Relaxed structures: Fdd2 Ba3P4(110) on I4/mcm TlSe(211)

2 cells of Ba3P4(110) on 2 of TlSe(211), with [001] along [11-3]; the film is strained by +1.1% and −3.2% in the plane and +0.8% along its normal. The learned potential PET-MAD placed the film on the substrate, for up to three pairs of terminations. DFT then relaxed up to 6 Å on each side of the interface, with the rest of the substrate held and the rest of the film rigid, and the same atoms of each slab alone.

The interface (48 Ba, 64 P, 56 Se and 56 Tl atoms), relaxed in r2SCAN+rVV10:
224
Lattice="5.5563 10.6278 0 -7.8195 10.6278 0 0 0 60.48" pbc="T T F"
Tl -1.122 10.328 7.842
Tl -2.253 20.956 7.842
Se -4.61 15.26 8.015
Se 2.078 15.26 8.015
Tl -0.948 5.284 8.423
Tl -2.079 15.912 8.423
Se 0.251 7.496 8.458
Se -4.752 10.654 8.492
Se 1.936 10.654 8.492
Se -0.881 18.124 8.458
Se -0.044 2.86 9.122
Se -1.176 13.488 9.122
Tl -3.833 13.046 9.252
Tl 2.855 13.046 9.252
Tl -3.385 7.878 9.399
Tl 3.303 7.878 9.399
Tl 1.727 5.234 10.963
Tl 0.595 15.862 10.963
Tl -5.614 10.633 11.059
Tl 1.074 10.633 11.059
Se -1.588 10.248 11.199
Se 5.099 10.248 11.199
Se -1.702 5.724 11.661
Se -2.833 16.352 11.661
Se -4.66 12.979 11.858
Se 2.028 12.979 11.858
Se -4.798 8.426 12.356
Se 1.89 8.426 12.356
Tl -0.205 2.763 12.57
Tl -0.771 8.076 12.57
Tl -1.337 13.39 12.57
Tl -1.903 18.704 12.57
Tl -2.623 5.548 14.172
Tl -3.189 10.862 14.172
Tl 3.499 10.862 14.172
Tl -3.755 16.176 14.172
Se 1.4 5.193 14.397
Se 0.268 15.821 14.397
Se -6.533 11.29 14.847
Se 0.155 11.29 14.847
Se -1.697 7.906 15.098
Se -2.829 18.534 15.098
Se -1.811 3.375 15.548
Se -2.943 14.003 15.548
Tl -5.041 8.334 15.773
Tl 1.647 8.334 15.773
Tl -5.607 13.648 15.773
Tl 1.081 13.648 15.773
Tl -0.205 5.806 17.375
Tl -7.459 11.12 17.375
Tl -0.771 11.12 17.375
Tl -1.337 16.433 17.375
Se -3.436 10.764 17.6
Se 3.252 10.764 17.6
Se -3.55 6.233 18.05
Se 3.138 6.233 18.05
Se 1.286 2.85 18.301
Se 0.155 13.478 18.301
Se 0.041 8.947 18.751
Se -1.09 19.574 18.751
Tl -2.058 3.277 18.976
Tl -2.623 8.591 18.976
Tl 4.064 8.591 18.976
Tl -3.189 13.905 18.976
Tl 2.212 6.063 20.577
Tl -5.041 11.377 20.577
Tl 1.647 11.377 20.577
Tl 1.081 16.691 20.577
Se -0.452 5.708 20.802
Se -1.584 16.336 20.802
Se -0.566 1.177 21.252
Se -1.697 11.805 21.252
Se -3.55 8.421 21.504
Se 3.138 8.421 21.504
Se -4.795 14.518 21.954
Se 1.893 14.518 21.954
Tl 0.36 3.535 22.179
Tl -0.205 8.849 22.179
Tl -0.771 14.163 22.179
Tl -1.337 19.477 22.179
Tl -3.324 16.877 23.733
Tl -2.142 6.152 23.765
Tl -2.68 11.698 23.758
Tl 4.001 11.673 23.767
Se -5.323 11.201 23.991
Se 1.36 11.374 24.061
Se 1.231 6.747 24.434
Se -0.534 3.37 24.717
Se -1.694 14.02 24.72
Se 0.035 17.332 24.667
Se -1.619 9.511 24.883
Se 4.765 9.458 25.185
Tl -4.318 9.055 25.309
Tl 2.099 9.148 25.36
Tl -4.944 14.32 25.627
Tl 1.663 14.306 25.744
Tl 0.291 6.501 26.877
Tl -7.149 11.65 26.892
Tl -1.335 17.391 26.912
Tl -0.793 11.705 27.046
Se -3.846 12.119 27.559
Se -3.798 16.852 27.57
Se -2.275 6.187 27.665
Se 0.96 9.002 27.832
Se 3.259 12.457 27.763
Tl -3.526 8.947 28.038
Se -0.564 14.852 28.296
Se 1.273 4.647 28.622
Se -6.301 8.693 28.812
Tl -1.335 3.951 28.974
Tl 3.603 9.162 29.107
Tl -3.513 14.208 29.265
P -2.34 9.917 30.139
P 0.686 15.233 30.127
Ba -0.436 7.402 30.425
Ba -5.251 11.22 30.442
Ba -2.06 16.973 30.524
Ba 2.029 12.409 30.667
P -1.265 4.081 31.633
P -0.17 2.1 31.674
P 2.674 7.53 31.704
P -0.52 14.133 31.737
P -3.281 8.757 31.76
P 1.642 9.471 31.818
Ba 1.935 4.475 32.084
Ba -4.101 5.908 32.657
Ba -1.432 11.232 32.659
Ba 4.519 9.881 32.888
P -6.64 12.173 33.418
P -4.468 12.623 33.368
P -3.832 17.402 33.43
P 0.672 13.499 33.55
P -1.652 17.964 33.533
P -2.03 8.148 33.556
Ba -4.916 9.542 34.498
Ba -2.18 14.865 34.502
Ba -1.673 2.876 34.581
Ba 1.108 8.081 34.606
P -1.751 9.553 35.279
P 1.007 14.876 35.277
P 0.386 5.102 35.745
P 3.164 10.416 35.745
Ba -2.456 6.598 36.407
Ba 0.322 11.912 36.407
Ba -5.59 13.192 36.501
Ba -2.811 18.506 36.501
P -0.533 4.059 37.466
P -5.211 8.069 37.545
P 2.245 9.373 37.466
P -6.134 10.083 37.505
P -2.433 13.383 37.545
P -3.356 15.397 37.505
Ba 1.52 6.381 38.38
Ba -3.112 10.376 38.389
Ba 4.298 11.695 38.38
Ba -0.334 15.69 38.389
P 0.699 3.441 39.347
P -3.832 7.395 39.279
P -1.644 7.779 39.304
P 3.478 8.755 39.347
P -1.054 12.709 39.279
P 1.134 13.092 39.304
Ba -2.155 4.732 40.303
Ba 0.623 10.046 40.303
Ba -3.903 14.011 40.396
Ba -1.125 19.325 40.396
P 1.023 4.825 41.045
P 3.801 10.139 41.045
P -4.601 10.956 41.542
P -1.823 16.27 41.542
Ba 0.377 1.824 42.204
Ba 3.155 7.138 42.204
Ba -2.757 8.418 42.298
Ba 0.021 13.732 42.298
P -2.378 3.295 43.342
P -3.301 5.309 43.302
P 0.4 8.609 43.342
P -5.52 9.912 43.263
P -0.523 10.623 43.302
P -2.741 15.226 43.263
Ba -0.279 5.602 44.187
Ba 2.499 10.916 44.187
Ba -3.467 12.235 44.177
Ba -0.689 17.549 44.177
P -0.999 2.621 45.076
P 1.189 3.005 45.101
P 1.779 7.935 45.076
P 3.967 8.319 45.101
P -4.287 9.295 45.144
P -1.509 14.609 45.144
Ba -7.142 10.586 46.1
Ba -4.364 15.9 46.1
Ba -1.071 9.237 46.194
Ba 1.707 14.551 46.194
P -3.964 10.679 46.842
P -1.186 15.993 46.842
P -1.768 6.182 47.34
P 1.01 11.496 47.34
Ba -4.585 7.674 48.027
Ba -1.807 12.988 48.027
Ba 0.048 3.679 48.082
Ba 2.826 8.993 48.082
P -2.704 5.104 49.042
P 0.074 10.418 49.042
P 2.336 5.91 49.226
P 5.114 11.224 49.226
P -4.61 14.484 49.191
P -1.831 19.798 49.191
Ba -5.142 11.379 49.701
Ba -2.364 16.693 49.701
Ba -0.782 7.463 50.059
Ba 1.996 12.777 50.059
P -1.491 4.391 50.911
P 1.287 9.705 50.911
P -6.072 8.543 51.01
P -3.87 8.86 50.958
P -3.294 13.857 51.01
P -1.092 14.174 50.958
Ba 1.566 4.5 51.88
Ba -4.235 5.842 51.908
Ba 4.344 9.814 51.88
Ba -1.457 11.156 51.908
P -1.213 5.72 52.614
P 1.565 11.034 52.614

The strained slab of Fdd2 Ba3P4(110) alone (48 Ba and 64 P atoms), relaxed in r2SCAN+rVV10:
112
Lattice="5.5563 10.6278 0 -7.8195 10.6278 0 0 0 35.84" pbc="T T F"
P -2.518 9.795 6.627
P 0.26 15.111 6.627
Ba -0.636 7.41 7.285
Ba -5.186 11.138 7.33
Ba 2.143 12.727 7.283
Ba -2.41 16.451 7.33
P -0.113 2.193 8.199
P 2.665 7.508 8.199
P -1.178 4.15 8.268
P -3.378 8.688 8.288
P 1.598 9.464 8.27
P -0.599 14.002 8.288
Ba -4.142 5.783 9.179
Ba -1.359 11.094 9.177
Ba 1.645 4.588 9.475
Ba 4.423 9.902 9.475
P -6.68 12.112 10.021
P -4.501 12.63 9.986
P -3.902 17.426 10.021
P -1.723 17.943 9.986
P -2.148 8.179 10.193
P 0.631 13.493 10.192
Ba -4.937 9.496 11.13
Ba -2.159 14.808 11.13
Ba -1.739 2.865 11.178
Ba 1.039 8.178 11.179
P -1.78 9.564 11.935
P 0.998 14.878 11.935
P 0.346 5.09 12.359
P 3.124 10.404 12.359
Ba -2.496 6.586 13.021
Ba 0.282 11.899 13.021
Ba -5.629 13.18 13.115
Ba -2.851 18.494 13.115
P -0.573 4.046 14.079
P 2.205 9.36 14.079
P -6.174 10.071 14.118
P -3.396 15.385 14.118
P -5.251 8.057 14.159
P -2.473 13.37 14.159
Ba 1.48 6.368 14.994
Ba -3.152 10.364 15.003
Ba 4.258 11.682 14.994
Ba -0.374 15.678 15.003
P -3.872 7.383 15.893
P -1.684 7.766 15.917
P -1.093 12.696 15.893
P 1.094 13.08 15.917
P 0.659 3.428 15.961
P 3.438 8.742 15.961
Ba -2.195 4.72 16.917
Ba 0.583 10.033 16.917
Ba -3.943 13.999 17.01
Ba -1.165 19.313 17.01
P 0.983 4.813 17.659
P 3.761 10.127 17.659
P -4.641 10.944 18.156
P -1.862 16.258 18.156
Ba 0.337 1.812 18.818
Ba 3.115 7.126 18.818
Ba -2.797 8.406 18.912
Ba -0.019 13.72 18.912
P -3.341 5.297 19.915
P -5.559 9.9 19.876
P -0.563 10.611 19.915
P -2.781 15.214 19.876
P 0.36 8.597 19.956
P 3.138 13.91 19.956
Ba -0.319 5.59 20.8
Ba 2.459 10.904 20.8
Ba -3.507 12.222 20.791
Ba -0.729 17.536 20.791
P -1.039 2.609 21.69
P 1.149 2.992 21.714
P 1.739 7.923 21.69
P 3.927 8.306 21.714
P -4.327 9.282 21.758
P -1.549 14.596 21.758
Ba -7.182 10.573 22.714
Ba -4.404 15.887 22.714
Ba -1.111 9.225 22.807
Ba 1.668 14.539 22.807
P -4.004 10.667 23.456
P -1.226 15.981 23.456
P -1.808 6.17 23.953
P 0.97 11.484 23.953
Ba -4.625 7.662 24.641
Ba -1.846 12.976 24.641
Ba 0.008 3.667 24.695
Ba 2.786 8.98 24.695
P -2.744 5.092 25.655
P 0.034 10.406 25.655
P 2.296 5.897 25.839
P 5.074 11.211 25.839
P -4.649 14.472 25.805
P -1.871 19.786 25.805
Ba -5.182 11.367 26.314
Ba -2.404 16.68 26.314
Ba -0.822 7.451 26.673
Ba 1.956 12.765 26.673
P -1.531 4.379 27.524
P 1.248 9.693 27.524
P -6.112 8.53 27.623
P -3.91 8.848 27.572
P -3.334 13.844 27.623
P -1.132 14.162 27.572
Ba 1.526 4.488 28.494
Ba -4.275 5.83 28.522
Ba 4.304 9.802 28.494
Ba -1.497 11.143 28.522
P -1.253 5.707 29.227
P 1.525 11.021 29.227
